Relaxed structures: I-42d CuGaS2(110) on Fm-3m CaF2(110)

1 cell of CuGaS2(110) on 2 of CaF2(110), with [1-1-1] along [1-1-2]; the film is strained by +3.7% and +2.3% in the plane and −2.3% along its normal. The learned potential PET-MAD placed the film on the substrate, for up to three pairs of terminations. DFT then relaxed up to 6 Å on each side of the interface, with the rest of the substrate held and the rest of the film rigid, and the same atoms of each slab alone.

The interface (20 Ca, 12 Cu, 40 F, 12 Ga and 24 S atoms), relaxed in r2SCAN+rVV10:
108
Lattice="3.8374 5.4269 0 -3.8374 5.4269 0 0 0 53.76" pbc="T T F"
F 0.003 1.426 6.924
F 0.003 4 6.932
F 0.003 6.853 6.924
F 0.003 9.427 6.932
Ca -1.916 2.713 7.112
Ca -1.916 8.14 7.112
Ca -3.836 5.427 8.783
Ca 0.001 5.427 8.783
F -1.916 4.078 8.888
F 1.921 4.078 8.888
F -1.917 6.775 8.886
F 1.921 6.775 8.886
F 0.001 1.355 10.77
Ca -1.918 2.713 10.805
F 0.001 4.071 10.771
F 0.001 6.782 10.77
Ca -1.918 8.14 10.805
F 0.001 9.498 10.771
Ca 0 0 12.7
F -1.919 4.07 12.7
F 1.919 4.07 12.7
Ca 0 5.427 12.7
F -1.919 6.784 12.7
F 1.919 6.784 12.7
F 0 1.357 14.618
Ca -1.919 2.713 14.618
Ca 1.919 2.713 14.618
F 0 4.07 14.618
F 0 6.784 14.618
F 0 9.497 14.618
Ca 0 0 16.537
F -1.919 4.07 16.537
F 1.919 4.07 16.537
Ca 0 5.427 16.537
F -1.919 6.784 16.537
F 1.919 6.784 16.537
F 0 1.357 18.456
Ca -1.919 2.713 18.456
Ca 1.919 2.713 18.456
F 0 4.07 18.456
F 0 6.784 18.456
F 0 9.497 18.456
F 1.919 4.084 20.328
F -1.919 6.786 20.347
F -1.922 4.066 20.36
Ca -3.826 5.42 20.372
Ca -0.015 5.421 20.366
F 1.916 6.781 20.44
Ca 1.911 2.739 22.22
F 0.02 4.024 22.191
F -0.027 9.444 22.206
F 0.099 1.318 22.372
F -0.104 6.752 22.377
Ca 1.92 8.127 22.37
F -1.902 4.347 23.892
F 1.887 4.058 24.025
Ca 0.062 5.346 24.147
F 1.931 6.714 24.24
Ca -0.066 10.74 24.161
F -1.983 6.727 24.934
S 0.034 8.917 26.342
S -0.017 3.486 26.445
Ga -1.851 7.778 26.527
Cu 1.882 7.811 26.823
S -1.92 6.19 28.208
Cu 0.05 10.238 28.21
Ga -0.017 4.873 28.281
S 1.952 6.109 28.256
S 0.008 3.456 30.095
Cu -1.906 7.573 30.068
Ga 1.938 7.556 30.079
S 0.025 8.872 30.076
Cu 0.019 4.862 31.912
S -1.905 6.164 31.903
S 1.944 6.167 31.915
Ga 0.017 10.268 31.91
S 0.025 3.453 33.737
Ga -1.899 7.555 33.742
Cu 1.936 7.578 33.742
S 0.013 8.879 33.749
Ga 0.017 4.841 35.576
S -1.894 6.167 35.581
S 1.932 6.164 35.569
Cu 0.019 10.289 35.578
S 0.013 3.453 37.416
Cu -1.901 7.578 37.409
Ga 1.939 7.555 37.408
S 0.025 8.879 37.403
Cu 0.019 4.862 39.244
S -1.905 6.164 39.235
S 1.944 6.167 39.247
Ga 0.017 10.268 39.242
S 0.025 3.453 41.069
Ga -1.899 7.555 41.074
Cu 1.936 7.578 41.075
S 0.013 8.879 41.081
Ga 0.04 4.831 42.914
S -1.884 6.145 42.906
S 1.934 6.178 42.889
Cu 0.008 10.288 42.961
S 0.035 3.406 44.731
Ga 1.911 7.592 44.739
S -0.042 8.822 44.76
Cu -1.96 7.355 44.877
Ga -3.691 5.275 46.014
Cu -0.028 5.221 46.054
S 1.976 6.198 46.538
S -1.883 6.173 46.824

The strained slab of I-42d CuGaS2(110) alone (12 Cu, 12 Ga and 24 S atoms), relaxed in r2SCAN+rVV10:
48
Lattice="3.8374 5.4269 0 -3.8374 5.4269 0 0 0 34.56" pbc="T T F"
S 0.005 8.894 6.953
S 0.018 3.481 7.223
Cu 1.851 7.929 7.698
Ga -1.808 7.982 7.748
Cu -0.08 10.1 8.886
Ga -0.039 4.872 9.024
S -1.993 6.109 9.013
S 1.915 6.127 9.043
Cu -1.95 7.563 10.819
S -0.019 3.47 10.88
Ga 1.925 7.552 10.864
S 0 8.864 10.862
Cu -0.014 4.865 12.699
S -1.938 6.167 12.69
S 1.91 6.17 12.702
Ga -0.016 10.271 12.697
S -0.008 3.455 14.524
Ga -1.932 7.558 14.529
Cu 1.903 7.581 14.529
S -0.02 8.882 14.536
Ga -0.016 4.844 16.363
S -1.927 6.17 16.368
S 1.899 6.167 16.356
Cu -0.014 10.292 16.365
S -0.02 3.455 18.202
Cu -1.935 7.581 18.195
Ga 1.905 7.558 18.195
S -0.008 8.882 18.19
Cu -0.014 4.865 20.031
S -1.938 6.167 20.022
S 1.91 6.17 20.034
Ga -0.016 10.271 20.029
S -0.008 3.455 21.856
Ga -1.932 7.558 21.861
Cu 1.903 7.581 21.861
S -0.02 8.882 21.868
Ga 0.007 4.834 23.701
S -1.917 6.148 23.693
S 1.901 6.181 23.676
Cu -0.025 10.291 23.748
S 0.002 3.409 25.517
Ga 1.877 7.595 25.526
S -0.076 8.825 25.547
Cu -1.993 7.358 25.664
Cu -0.061 5.224 26.841
Ga -3.725 5.278 26.801
S 1.943 6.201 27.325
S -1.916 6.176 27.61
